Relaxed point defects in W2SeS3 (Pbcm)

Each is one defect in a periodic cell, named by the atoms that it adds and removes. Nearby atoms may have rearranged, and its site needn't be the most stable one. Unless it was free, the lattice is the bulk crystal's, which may come from another functional.

Se in place of one W atom (S48Se17W31, charge -2), loosely relaxed in r2SCAN+rVV10:
96
Lattice="0 0 -12.7967 -11.0844 0 -6.3984 0 12.7175 -6.3984" pbc="T T T"
S -9.23 11.093 -22.402
Se -10.196 4.905 -20.802
W -10.14 9.542 -20.796
Se -6.461 11.262 -20.794
S -7.46 4.732 -19.252
W -9.275 3.181 -19.216
S -9.23 7.975 -19.207
W -7.397 9.53 -19.197
S -9.23 11.085 -19.186
S -3.691 11.089 -19.187
Se -10.183 1.467 -17.597
Se -5.832 3.223 -17.588
S -10.19 4.691 -17.596
S -4.292 4.985 -17.594
Se -6.462 7.804 -17.596
W -10.141 9.52 -17.597
W -4.6 9.524 -17.597
S -6.458 11.053 -17.596
S -0.918 11.06 -17.596
W -3.64 3.184 -16.056
W -9.274 3.18 -15.977
S -1.826 4.733 -15.991
S -9.23 7.975 -15.986
S -3.688 7.983 -15.987
W -7.397 9.53 -15.996
W -1.857 9.535 -15.997
S -9.23 11.085 -16.007
S -3.691 11.089 -16.005
S -7.441 1.648 -15.935
S -7.456 4.726 -15.943
S -10.198 1.653 -14.391
S -4.686 1.694 -14.436
W -0.951 3.187 -14.392
Se -10.195 4.902 -14.392
Se -4.682 4.871 -14.43
S -6.46 8.009 -14.395
S -0.915 8.011 -14.399
W -10.14 9.542 -14.397
W -4.602 9.54 -14.399
Se -6.461 11.261 -14.399
Se -0.918 11.256 -14.397
W -6.58 3.19 -14.348
S -7.443 1.613 -12.776
S -1.888 1.626 -12.807
W -9.263 3.179 -12.783
W -3.72 3.179 -12.807
S -7.446 4.75 -12.757
S -1.888 4.73 -12.789
S -9.23 7.984 -12.804
S -3.69 7.975 -12.807
W -7.397 9.538 -12.798
W -1.856 9.53 -12.798
S -9.23 11.093 -12.791
S -3.688 11.08 -12.793
Se -10.185 1.444 -11.198
Se -4.657 1.467 -11.196
W -6.53 3.174 -11.197
W -0.97 3.17 -11.197
S -10.185 4.719 -11.198
S -4.655 4.693 -11.197
Se -6.461 7.813 -11.198
Se -0.918 7.805 -11.198
W -10.141 9.532 -11.198
W -4.598 9.524 -11.198
S -6.455 11.059 -11.198
S -0.915 11.052 -11.198
S -7.443 1.614 -9.617
S -1.888 1.627 -9.585
W -9.263 3.179 -9.612
W -3.721 3.18 -9.585
S -1.888 4.73 -9.604
S -7.447 4.75 -9.638
S -9.23 7.984 -9.592
S -3.69 7.975 -9.589
W -7.397 9.538 -9.598
W -1.856 9.53 -9.598
S -3.688 11.08 -9.603
S -10.198 1.65 -8.006
S -4.687 1.695 -7.957
W -6.58 3.193 -8.044
W -0.952 3.187 -8.001
Se -4.682 4.872 -7.963
S -6.46 8.01 -8.001
S -0.915 8.011 -7.997
W -4.602 9.54 -7.998
Se -0.917 11.256 -7.999
S -7.443 1.65 -6.459
S -1.833 1.63 -6.416
S -1.829 4.733 -6.402
S -3.688 7.983 -6.41
W -1.857 9.535 -6.399
W -3.641 3.184 -6.339
Se -4.336 1.209 -4.799
W -0.929 3.173 -4.799
Se -0.916 7.813 -4.799
S -1.83 1.629 -3.182

Se in place of one W atom (S48Se17W31, charge +1, atomic moments summing to 0.9 μB), relaxed in r2SCAN+rVV10:
96
Lattice="0 0 -12.7967 -11.0844 0 -6.3984 0 12.7175 -6.3984" pbc="T T T"
S -9.223 11.09 -22.401
Se -10.203 4.952 -20.958
W -10.136 9.545 -20.793
Se -6.453 11.259 -20.794
Se -9.897 3.193 -19.194
S -7.301 4.71 -19.171
S -9.224 7.983 -19.204
W -7.391 9.536 -19.195
S -9.223 11.089 -19.186
S -3.682 11.09 -19.186
W -6.41 3.201 -17.627
S -4.576 4.72 -17.587
Se -6.453 7.815 -17.596
W -10.135 9.528 -17.596
W -4.594 9.53 -17.596
S -6.452 11.059 -17.595
S -0.911 11.059 -17.596
Se -10.196 1.416 -17.44
S -10.214 4.75 -17.429
S -7.397 1.659 -16.012
W -3.69 3.178 -15.991
S -7.403 4.722 -16.019
S -1.88 4.742 -16.025
S -9.224 7.986 -15.985
S -3.683 7.986 -15.987
W -7.39 9.538 -15.996
W -1.85 9.538 -15.996
S -9.224 11.091 -16.006
S -3.684 11.091 -16.004
W -9.255 3.182 -15.899
S -4.638 1.655 -14.393
W -6.49 3.191 -14.4
W -0.992 3.19 -14.444
Se -4.634 4.906 -14.393
S -6.452 8.018 -14.396
S -0.911 8.018 -14.395
W -10.135 9.548 -14.395
W -4.594 9.547 -14.396
Se -6.453 11.262 -14.395
Se -0.911 11.258 -14.397
S -10.199 1.644 -14.349
Se -10.196 4.923 -14.347
S -7.395 1.623 -12.808
S -1.865 1.622 -12.806
W -9.235 3.179 -12.797
W -3.702 3.179 -12.797
S -7.395 4.734 -12.783
S -1.868 4.74 -12.787
S -9.223 7.987 -12.805
S -3.683 7.987 -12.804
W -7.391 9.541 -12.796
W -1.85 9.54 -12.797
S -9.223 11.094 -12.787
S -3.683 11.092 -12.788
Se -10.196 1.436 -11.247
Se -4.634 1.452 -11.201
W -6.492 3.167 -11.191
W -0.991 3.174 -11.151
S -10.199 4.716 -11.247
S -4.64 4.703 -11.199
Se -6.453 7.818 -11.197
Se -0.913 7.819 -11.198
W -10.135 9.531 -11.199
W -4.594 9.531 -11.197
S -6.451 11.062 -11.197
S -0.908 11.059 -11.196
W -9.258 3.178 -9.694
S -7.406 1.635 -9.573
S -1.877 1.618 -9.573
W -3.69 3.18 -9.603
S -7.398 4.698 -9.578
S -1.881 4.744 -9.59
S -9.223 7.987 -9.59
S -3.683 7.986 -9.59
W -7.389 9.538 -9.597
W -1.849 9.538 -9.597
S -3.683 11.09 -9.604
S -10.215 1.618 -8.161
S -4.576 1.636 -8.009
W -6.409 3.152 -7.962
W -0.961 3.189 -7.987
Se -4.604 4.911 -8.002
S -6.451 8.015 -7.997
S -0.908 8.018 -7.998
W -4.594 9.545 -7.997
Se -0.912 11.258 -7.997
S -7.299 1.641 -6.42
S -1.862 1.615 -6.409
W -3.675 3.178 -6.4
S -1.863 4.743 -6.389
S -3.683 7.985 -6.406
W -1.85 9.537 -6.398
Se -4.601 1.445 -4.795
W -0.961 3.17 -4.811
Se -0.911 7.819 -4.798
S -1.879 1.616 -3.208

W in place of one S atom (S47Se16W33, charge -2), loosely relaxed in r2SCAN+rVV10:
96
Lattice="0 0 -12.7967 -11.0844 0 -6.3984 0 12.7175 -6.3984" pbc="T T T"
S -9.229 11.041 -22.358
W -10.14 9.467 -20.762
Se -6.46 11.219 -20.755
Se -10.289 4.99 -20.691
W -9.234 3.1 -19.255
W -7.378 9.475 -19.154
S -9.226 11.009 -19.153
S -3.68 11.062 -19.159
S -9.253 7.855 -19.106
S -7.502 4.805 -19.04
W -9.708 5.385 -18.295
Se -10.181 1.505 -17.624
W -6.483 3.197 -17.569
S -4.631 4.731 -17.605
Se -6.44 7.765 -17.563
W -4.59 9.499 -17.567
S -6.452 11.025 -17.575
S -0.896 11.03 -17.561
W -10.146 9.479 -17.546
W -9.225 3.31 -16.139
S -7.44 1.694 -15.985
W -3.706 3.209 -16.007
S -7.4 4.808 -16.037
S -1.885 4.768 -16.022
S -9.211 7.939 -15.951
S -3.671 7.953 -15.964
W -7.382 9.498 -15.978
W -1.835 9.5 -15.964
S -9.215 11.055 -15.973
S -3.666 11.061 -15.98
S -10.175 1.78 -14.478
Se -10.173 4.987 -14.487
S -4.654 1.695 -14.402
W -6.498 3.24 -14.402
W -1.004 3.212 -14.41
Se -4.637 4.945 -14.412
S -6.439 7.993 -14.363
S -0.909 7.95 -14.375
W -10.118 9.513 -14.362
W -4.575 9.514 -14.372
Se -6.44 11.227 -14.37
Se -0.887 11.213 -14.354
S -7.427 1.696 -12.811
S -1.873 1.686 -12.79
W -3.717 3.225 -12.81
W -9.247 3.259 -12.836
S -7.412 4.794 -12.798
S -1.87 4.793 -12.804
S -9.214 7.948 -12.775
S -3.677 7.946 -12.775
W -7.39 9.512 -12.766
W -1.814 9.471 -12.76
S -3.652 11.045 -12.759
S -9.22 11.067 -12.752
W -0.896 3.283 -11.259
Se -10.175 1.527 -11.236
Se -4.65 1.52 -11.194
W -6.519 3.234 -11.19
S -10.181 4.742 -11.183
S -4.653 4.754 -11.21
Se -0.864 7.69 -11.189
Se -6.44 7.791 -11.169
W -10.127 9.492 -11.169
W -4.571 9.499 -11.155
S -6.442 11.021 -11.157
S -0.897 11.026 -11.18
S -1.845 4.82 -9.663
S -7.419 1.667 -9.591
S -1.838 1.732 -9.637
W -9.239 3.209 -9.572
W -3.693 3.249 -9.623
S -7.444 4.805 -9.587
S -9.217 7.931 -9.568
S -3.674 7.942 -9.56
W -7.391 9.494 -9.555
W -1.853 9.511 -9.597
S -3.676 11.069 -9.571
S -10.24 1.631 -8.061
S -4.651 1.736 -8.022
W -6.56 3.23 -7.997
W -0.956 3.284 -8.045
Se -4.677 4.936 -7.999
S -6.443 7.968 -7.97
S -0.909 8 -7.98
W -4.592 9.512 -7.972
Se -0.907 11.225 -7.982
S -1.843 1.692 -6.461
S -7.357 1.61 -6.401
W -3.688 3.231 -6.413
S -1.865 4.8 -6.408
S -3.673 7.958 -6.381
W -1.842 9.513 -6.367
Se -4.612 1.487 -4.824
W -0.964 3.223 -4.821
Se -0.904 7.781 -4.779
S -1.875 1.652 -3.232

W in place of one S atom (S47Se16W33, charge -4), loosely relaxed in r2SCAN+rVV10:
96
Lattice="0 0 -12.7967 -11.0844 0 -6.3984 0 12.7175 -6.3984" pbc="T T T"
S -9.248 11.206 -22.369
W -10.143 9.603 -20.79
Se -6.457 11.318 -20.776
Se -10.124 4.752 -20.747
W -9.186 2.924 -19.183
S -7.4 4.466 -19.176
S -9.233 8.033 -19.203
W -7.396 9.582 -19.194
S -9.227 11.14 -19.186
S -3.692 11.145 -19.179
Se -10.166 1.327 -17.552
W -6.519 2.93 -17.619
S -10.125 4.55 -17.624
S -4.692 4.555 -17.606
Se -6.469 7.876 -17.569
W -10.144 9.589 -17.596
W -4.6 9.585 -17.586
S -6.461 11.108 -17.596
S -0.923 11.117 -17.586
S -7.427 1.492 -15.954
W -9.239 3.068 -15.973
W -3.688 3.112 -15.994
S -7.391 4.587 -16.049
S -1.856 4.668 -15.991
S -3.701 8.041 -15.967
S -9.237 8.059 -15.977
W -7.447 9.62 -15.985
W -1.855 9.581 -15.994
S -3.678 11.147 -16.006
S -9.233 11.206 -16.037
Se -6.404 11.643 -14.471
S -10.192 1.586 -14.362
S -4.623 1.594 -14.392
W -6.495 3.107 -14.388
W -0.944 3.11 -14.391
Se -10.158 4.839 -14.403
Se -4.641 4.833 -14.399
S -0.913 8.061 -14.396
W -4.575 9.625 -14.36
W -10.094 9.658 -14.437
Se -0.92 11.306 -14.396
S -6.495 8.213 -14.323
S -7.413 1.553 -12.796
S -1.859 1.559 -12.793
W -9.238 3.12 -12.787
W -3.691 3.122 -12.79
S -7.394 4.66 -12.778
S -1.844 4.661 -12.785
S -3.698 8.06 -12.79
S -9.147 8.197 -12.813
W -1.851 9.591 -12.795
W -7.396 9.866 -12.8
S -3.659 11.195 -12.804
S -9.249 11.48 -12.801
Se -6.505 8.016 -11.27
Se -10.189 1.388 -11.216
Se -4.624 1.395 -11.193
W -6.495 3.092 -11.188
W -0.944 3.105 -11.185
S -10.159 4.636 -11.169
S -4.643 4.632 -11.182
Se -0.918 7.864 -11.192
W -10.094 9.637 -11.168
W -4.6 9.645 -11.25
S -0.919 11.114 -11.197
S -6.456 11.433 -11.169
S -7.424 1.492 -9.606
S -1.849 1.566 -9.575
W -9.235 3.062 -9.596
W -3.69 3.111 -9.589
S -1.861 4.671 -9.604
S -9.222 8.067 -9.596
S -3.72 8.068 -9.619
W -7.443 9.649 -9.616
W -1.86 9.59 -9.602
S -3.682 11.157 -9.601
S -7.389 4.581 -9.541
S -10.177 1.52 -8.017
S -4.591 1.539 -7.988
W -6.515 2.94 -7.951
W -0.947 3.135 -7.984
Se -4.69 4.761 -7.973
S -6.468 8.098 -8.036
S -0.879 8.105 -7.993
W -4.6 9.612 -8
Se -0.93 11.318 -8.003
S -1.832 1.558 -6.398
W -3.683 3.075 -6.391
S -1.879 4.673 -6.379
S -3.688 8.041 -6.409
W -1.854 9.605 -6.395
W -7.431 0.27 -6.315
Se -4.614 1.335 -4.817
W -0.945 3.117 -4.794
Se -0.873 7.895 -4.808
S -1.856 1.561 -3.197

W in place of one S atom (S47Se16W33, charge +1, atomic moments summing to 0.9 μB), loosely relaxed in r2SCAN+rVV10:
96
Lattice="0 0 -12.7967 -11.0844 0 -6.3984 0 12.7175 -6.3984" pbc="T T T"
S -9.207 11.073 -22.401
W -10.117 9.525 -20.794
Se -6.432 11.246 -20.796
Se -10.222 4.968 -20.697
S -7.426 4.761 -19.152
S -9.2 7.972 -19.194
W -7.367 9.526 -19.194
S -9.203 11.08 -19.191
S -3.662 11.078 -19.188
W -9.264 3.19 -19.135
Se -10.186 1.41 -17.596
W -6.484 3.195 -17.596
S -4.637 4.734 -17.596
W -10.281 5.037 -17.592
Se -6.428 7.805 -17.596
W -10.107 9.527 -17.596
W -4.573 9.518 -17.596
S -0.891 11.043 -17.595
S -6.43 11.05 -17.595
W -9.263 3.189 -16.055
S -7.393 1.648 -15.998
W -3.701 3.216 -15.997
S -7.427 4.762 -16.041
S -1.876 4.776 -16.007
S -9.2 7.972 -15.998
S -3.664 7.97 -15.989
W -7.367 9.526 -15.998
W -1.831 9.521 -15.997
S -9.203 11.08 -16
S -3.662 11.078 -16.003
Se -10.221 4.969 -14.492
S -10.198 1.7 -14.397
S -4.656 1.7 -14.398
W -6.513 3.23 -14.404
W -0.974 3.218 -14.407
Se -4.644 4.937 -14.398
S -6.432 8.003 -14.396
S -0.889 7.994 -14.407
W -10.117 9.526 -14.397
W -4.573 9.529 -14.397
Se -6.431 11.247 -14.395
Se -0.893 11.238 -14.391
S -1.888 1.645 -12.839
S -7.431 1.685 -12.81
W -9.254 3.246 -12.823
W -3.71 3.21 -12.797
S -1.849 4.748 -12.786
S -7.417 4.788 -12.801
S -9.204 7.968 -12.804
S -3.667 7.962 -12.808
W -7.371 9.523 -12.797
W -1.824 9.504 -12.801
S -9.207 11.073 -12.79
S -3.654 11.066 -12.786
Se -10.166 1.529 -11.197
Se -4.658 1.497 -11.198
W -6.514 3.226 -11.197
W -0.922 3.156 -11.198
S -4.643 4.739 -11.198
S -10.186 4.76 -11.197
Se -6.436 7.801 -11.197
Se -0.857 7.78 -11.197
W -10.117 9.514 -11.197
W -4.571 9.508 -11.197
S -6.428 11.043 -11.197
S -0.893 11.03 -11.197
S -1.888 1.646 -9.556
S -7.431 1.684 -9.586
W -9.253 3.245 -9.571
W -3.71 3.209 -9.598
S -1.853 4.747 -9.608
S -7.417 4.787 -9.593
S -9.204 7.968 -9.591
S -3.666 7.962 -9.587
W -7.372 9.523 -9.597
W -1.824 9.505 -9.593
S -3.654 11.066 -9.608
S -10.197 1.7 -7.997
S -4.656 1.699 -7.996
W -6.512 3.229 -7.991
W -0.975 3.218 -7.988
Se -4.644 4.936 -7.997
S -6.432 8.003 -7.998
S -0.889 7.994 -7.988
W -4.573 9.529 -7.998
Se -0.893 11.238 -8.003
S -7.393 1.648 -6.398
S -1.867 1.663 -6.389
W -3.702 3.216 -6.397
S -1.876 4.776 -6.387
S -3.665 7.97 -6.405
W -1.831 9.521 -6.398
Se -4.624 1.486 -4.799
W -0.958 3.223 -4.798
Se -0.893 7.801 -4.799
S -1.867 1.662 -3.208

W in place of one S atom (S47Se16W33, charge -1, atomic moments summing to 2.6 μB), loosely relaxed in r2SCAN+rVV10:
96
Lattice="0 0 -12.7967 -11.0844 0 -6.3984 0 12.7175 -6.3984" pbc="T T T"
S -9.191 11.071 -22.389
W -10.1 9.52 -20.781
Se -6.415 11.244 -20.785
Se -10.221 4.948 -20.719
W -9.275 3.21 -19.175
S -7.448 4.763 -19.172
S -9.187 7.963 -19.176
W -7.351 9.52 -19.182
S -9.184 11.078 -19.182
S -3.646 11.074 -19.178
W -10.327 5.2 -17.676
Se -10.208 1.484 -17.606
W -6.504 3.208 -17.605
S -4.649 4.739 -17.605
Se -6.413 7.798 -17.583
W -10.087 9.528 -17.582
W -4.556 9.513 -17.585
S -6.412 11.046 -17.585
S -0.873 11.043 -17.584
W -9.29 3.241 -16.058
S -7.44 1.675 -16.007
W -3.719 3.214 -16.007
S -7.451 4.776 -16.046
S -1.888 4.769 -16.011
S -9.182 7.969 -15.983
S -3.647 7.965 -15.978
W -7.35 9.524 -15.985
W -1.812 9.517 -15.986
S -9.184 11.083 -15.986
S -3.645 11.074 -15.992
Se -10.222 4.955 -14.483
S -10.203 1.715 -14.42
S -4.674 1.698 -14.412
W -6.529 3.233 -14.413
W -0.986 3.217 -14.408
Se -4.658 4.935 -14.407
S -6.415 8.001 -14.384
S -0.872 7.987 -14.394
W -10.099 9.526 -14.386
W -4.554 9.525 -14.385
Se -6.412 11.247 -14.382
Se -0.875 11.234 -14.378
S -1.905 1.638 -12.837
S -7.443 1.677 -12.825
W -9.27 3.231 -12.816
W -3.728 3.207 -12.809
S -7.436 4.779 -12.804
S -1.86 4.754 -12.78
S -9.187 7.966 -12.794
S -3.647 7.956 -12.796
W -7.354 9.522 -12.785
W -1.804 9.498 -12.788
S -9.19 11.074 -12.776
S -3.634 11.062 -12.774
Se -10.192 1.509 -11.211
Se -4.672 1.492 -11.208
W -6.529 3.213 -11.208
W -0.983 3.174 -11.208
S -4.661 4.73 -11.206
S -10.206 4.751 -11.204
Se -6.42 7.794 -11.187
Se -0.824 7.764 -11.185
W -10.101 9.511 -11.186
W -4.553 9.502 -11.186
S -6.409 11.04 -11.184
S -0.876 11.026 -11.186
S -1.901 1.64 -9.572
S -7.441 1.671 -9.595
W -9.27 3.224 -9.6
W -3.727 3.205 -9.604
S -7.436 4.773 -9.608
S -1.869 4.752 -9.632
S -9.187 7.963 -9.579
S -3.647 7.956 -9.576
W -7.355 9.519 -9.586
W -1.806 9.5 -9.583
S -3.636 11.063 -9.597
S -10.209 1.695 -8.009
S -4.667 1.693 -8.001
W -6.524 3.223 -8.002
W -0.986 3.225 -8.004
Se -4.658 4.931 -8.006
S -6.415 7.998 -7.987
S -0.87 7.991 -7.977
W -4.555 9.525 -7.988
Se -0.878 11.238 -7.993
S -7.42 1.657 -6.406
S -1.882 1.661 -6.409
W -3.718 3.213 -6.404
S -1.889 4.772 -6.397
S -3.647 7.965 -6.395
W -1.813 9.519 -6.386
Se -4.653 1.489 -4.806
W -0.975 3.214 -4.807
Se -0.875 7.794 -4.789
S -1.885 1.659 -3.209

W in place of one S atom (S47Se16W33, charge -3, atomic moments summing to 0.8 μB), relaxed in r2SCAN+rVV10:
96
Lattice="0 0 -12.7967 -11.0844 0 -6.3984 0 12.7175 -6.3984" pbc="T T T"
S -9.232 11.045 -22.348
W -10.145 9.475 -20.752
Se -10.29 4.988 -20.708
Se -6.459 11.225 -20.75
W -9.235 3.092 -19.262
W -7.372 9.479 -19.151
S -3.683 11.068 -19.151
S -9.248 7.866 -19.087
S -9.225 11.012 -19.143
S -7.514 4.811 -19.046
W -9.72 5.402 -18.312
Se -10.178 1.501 -17.63
W -6.489 3.194 -17.579
S -4.635 4.728 -17.615
Se -6.443 7.772 -17.551
W -4.592 9.507 -17.558
S -6.457 11.028 -17.561
S -0.9 11.037 -17.551
W -10.155 9.491 -17.521
W -9.226 3.305 -16.14
S -7.439 1.689 -15.994
W -3.706 3.205 -16.018
S -7.407 4.807 -16.046
S -1.884 4.763 -16.032
S -9.217 7.928 -15.956
S -3.672 7.959 -15.957
W -7.401 9.503 -15.969
W -1.839 9.507 -15.957
S -9.219 11.08 -15.965
S -3.67 11.065 -15.97
S -10.173 1.773 -14.483
Se -10.17 4.985 -14.5
S -4.652 1.691 -14.412
W -6.497 3.236 -14.412
W -1.003 3.206 -14.419
Se -4.637 4.942 -14.422
S -6.443 7.997 -14.355
S -0.914 7.96 -14.362
W -10.111 9.521 -14.367
W -4.574 9.516 -14.364
Se -6.441 11.231 -14.36
Se -0.894 11.214 -14.338
S -7.424 1.691 -12.819
S -1.874 1.679 -12.8
W -3.715 3.22 -12.82
W -9.246 3.253 -12.844
S -7.411 4.79 -12.806
S -1.867 4.79 -12.816
S -3.673 7.945 -12.762
S -9.218 7.955 -12.769
W -7.393 9.518 -12.755
S -3.648 11.048 -12.751
W -1.804 9.475 -12.726
S -9.225 11.07 -12.745
W -0.891 3.279 -11.277
Se -10.174 1.522 -11.245
Se -4.646 1.516 -11.202
W -6.517 3.23 -11.198
S -10.181 4.737 -11.193
S -4.65 4.749 -11.217
Se -0.815 7.645 -11.182
Se -6.441 7.795 -11.162
W -10.132 9.497 -11.158
S -0.894 11.055 -11.17
W -4.57 9.502 -11.148
S -6.441 11.025 -11.148
S -1.839 4.812 -9.674
S -7.417 1.661 -9.599
S -1.833 1.728 -9.646
W -9.238 3.202 -9.582
W -3.69 3.243 -9.63
S -7.444 4.801 -9.595
S -9.22 7.936 -9.556
S -3.669 7.945 -9.553
W -1.839 9.51 -9.616
S -3.669 11.066 -9.562
W -7.392 9.498 -9.547
S -10.24 1.626 -8.069
W -0.951 3.28 -8.052
S -4.65 1.732 -8.028
W -6.563 3.226 -8.002
Se -4.676 4.93 -8.006
S -6.444 7.969 -7.964
S -0.908 8.007 -7.974
W -4.595 9.515 -7.96
Se -0.911 11.221 -7.981
S -1.843 1.686 -6.469
S -7.358 1.605 -6.406
W -3.686 3.227 -6.42
S -1.862 4.795 -6.418
S -3.676 7.961 -6.372
W -1.848 9.519 -6.352
Se -4.615 1.484 -4.832
W -0.963 3.217 -4.831
Se -0.909 7.785 -4.77
S -1.875 1.647 -3.241

W in place of one Se atom (S48Se15W33, charge +2), relaxed in r2SCAN+rVV10:
96
Lattice="0 0 -12.7967 -11.0844 0 -6.3984 0 12.7175 -6.3984" pbc="T T T"
S -9.243 11.141 -22.42
Se -10.186 4.858 -20.818
W -10.145 9.59 -20.796
Se -6.458 11.291 -20.792
W -9.252 3.149 -19.151
S -7.367 4.686 -19.178
S -9.235 8.021 -19.208
W -7.399 9.571 -19.195
S -9.23 11.125 -19.182
S -3.693 11.123 -19.186
W -10.123 1.388 -17.595
W -6.458 3.128 -17.598
S -4.605 4.648 -17.597
S -10.158 4.765 -17.597
Se -6.461 7.846 -17.595
W -10.144 9.562 -17.595
W -4.6 9.561 -17.595
S -6.458 11.089 -17.594
S -0.899 11.106 -17.594
S -7.409 1.568 -16.028
W -3.686 3.117 -15.998
W -9.251 3.151 -16.041
S -7.366 4.686 -16.016
S -1.862 4.679 -16.025
S -9.235 8.022 -15.981
S -3.685 8.019 -15.985
W -7.399 9.57 -15.994
W -1.853 9.579 -15.995
S -9.23 11.125 -16.007
S -3.693 11.122 -16.003
S -10.188 1.605 -14.428
S -4.623 1.595 -14.397
W -6.488 3.122 -14.404
W -0.951 3.143 -14.42
Se -4.623 4.834 -14.39
Se -10.186 4.859 -14.376
S -6.462 8.051 -14.39
S -0.913 8.053 -14.398
W -10.145 9.591 -14.394
W -4.601 9.576 -14.395
Se -6.459 11.291 -14.397
Se -0.924 11.293 -14.388
S -7.394 1.561 -12.809
S -1.804 1.566 -12.811
W -9.228 3.115 -12.806
W -3.669 3.112 -12.796
S -7.392 4.665 -12.794
S -1.845 4.678 -12.812
S -9.232 8.023 -12.809
S -3.691 8.012 -12.805
W -7.401 9.58 -12.792
W -1.858 9.568 -12.795
S -9.243 11.141 -12.769
S -3.691 11.119 -12.787
Se -10.164 1.393 -11.199
Se -4.614 1.39 -11.199
W -6.479 3.105 -11.199
W -0.87 3.128 -11.198
S -10.161 4.635 -11.199
S -4.614 4.631 -11.199
Se -0.919 7.847 -11.197
Se -6.467 7.851 -11.196
W -10.143 9.555 -11.197
W -4.601 9.559 -11.197
S -6.452 11.095 -11.196
S -0.918 11.09 -11.196
S -7.394 1.561 -9.589
S -1.805 1.567 -9.586
W -9.228 3.114 -9.592
W -3.669 3.113 -9.603
S -7.393 4.664 -9.604
S -1.845 4.679 -9.586
S -9.231 8.023 -9.584
S -3.69 8.012 -9.587
W -7.401 9.58 -9.601
W -1.858 9.568 -9.598
S -3.691 11.119 -9.606
S -10.187 1.604 -7.969
S -4.623 1.595 -8.002
W -6.489 3.122 -7.993
W -0.952 3.144 -7.978
Se -4.624 4.834 -8.008
S -6.462 8.051 -8.002
S -0.913 8.054 -7.994
W -4.601 9.576 -7.998
Se -0.924 11.293 -8.005
S -7.408 1.567 -6.371
S -1.856 1.566 -6.403
W -3.686 3.117 -6.4
S -1.861 4.68 -6.373
S -3.685 8.018 -6.407
W -1.853 9.579 -6.398
Se -4.615 1.394 -4.801
W -0.94 3.109 -4.8
Se -0.921 7.852 -4.798
S -1.856 1.566 -3.199

W in place of one Se atom (S48Se15W33, charge -2), relaxed in r2SCAN+rVV10:
96
Lattice="0 0 -12.7967 -11.0844 0 -6.3984 0 12.7175 -6.3984" pbc="T T T"
S -9.246 11.172 -22.366
Se -10.217 4.923 -20.886
W -10.147 9.602 -20.758
Se -6.469 11.306 -20.758
W -9.2 3.288 -19.256
S -7.308 4.754 -19.184
S -9.247 8.032 -19.166
W -7.415 9.583 -19.16
S -9.238 11.146 -19.152
S -3.706 11.141 -19.155
W -9.711 1.005 -18.373
W -6.46 3.132 -17.577
S -10.156 4.679 -17.621
S -4.583 4.65 -17.63
W -10.153 9.589 -17.561
W -4.606 9.579 -17.556
S -6.468 11.105 -17.561
S -0.923 11.151 -17.565
Se -6.476 7.871 -17.545
W -9.206 3.047 -16.14
S -1.853 4.676 -16.06
S -7.394 1.529 -16.041
W -3.682 3.121 -16.017
S -7.415 4.648 -16.003
W -1.871 9.592 -15.977
S -3.704 11.145 -15.97
S -9.247 11.168 -15.978
S -3.703 8.034 -15.946
S -9.252 8.059 -15.934
W -7.416 9.606 -15.941
S -10.142 1.544 -14.5
Se -10.142 4.77 -14.463
S -4.614 1.583 -14.422
W -6.477 3.106 -14.41
W -0.97 3.142 -14.417
Se -4.627 4.834 -14.406
S -0.927 8.073 -14.371
W -10.17 9.646 -14.356
W -4.621 9.603 -14.361
Se -6.47 11.34 -14.359
Se -0.932 11.307 -14.366
S -6.485 8.082 -14.347
S -7.384 1.533 -12.821
S -1.812 1.542 -12.827
W -9.219 3.067 -12.84
W -3.683 3.104 -12.818
S -7.401 4.63 -12.792
S -1.845 4.65 -12.78
S -3.709 8.038 -12.774
S -9.251 8.091 -12.77
W -7.41 9.628 -12.755
W -1.867 9.586 -12.762
S -3.698 11.139 -12.757
S -9.293 11.267 -12.69
W -0.842 3.051 -11.278
Se -10.156 1.383 -11.182
Se -4.619 1.375 -11.218
W -6.492 3.076 -11.193
S -10.147 4.591 -11.229
S -4.624 4.602 -11.203
Se -6.487 7.877 -11.176
Se -0.925 7.865 -11.156
W -4.619 9.585 -11.164
S -6.468 11.136 -11.158
S -0.93 11.111 -11.165
W -10.169 9.604 -11.145
S -1.784 1.513 -9.666
S -1.804 4.601 -9.66
S -7.411 1.526 -9.564
W -9.221 3.107 -9.564
W -3.653 3.077 -9.636
S -7.398 4.661 -9.617
S -9.243 8.046 -9.555
S -3.698 8.035 -9.561
W -7.415 9.604 -9.575
W -1.865 9.592 -9.556
S -3.701 11.142 -9.574
W -0.918 3.065 -8.051
S -4.649 1.596 -8.01
W -6.53 3.126 -7.996
Se -4.61 4.798 -8.041
S -6.472 8.069 -7.972
S -0.909 8.079 -7.955
W -4.607 9.594 -7.97
Se -0.935 11.347 -7.962
S -10.247 1.564 -7.833
S -1.84 1.534 -6.435
W -3.661 3.102 -6.425
S -1.813 4.637 -6.449
S -3.689 8.04 -6.375
W -1.852 9.61 -6.365
S -7.494 1.551 -6.263
Se -4.614 1.405 -4.82
W -0.938 3.088 -4.829
Se -0.927 7.867 -4.777
S -1.857 1.566 -3.21
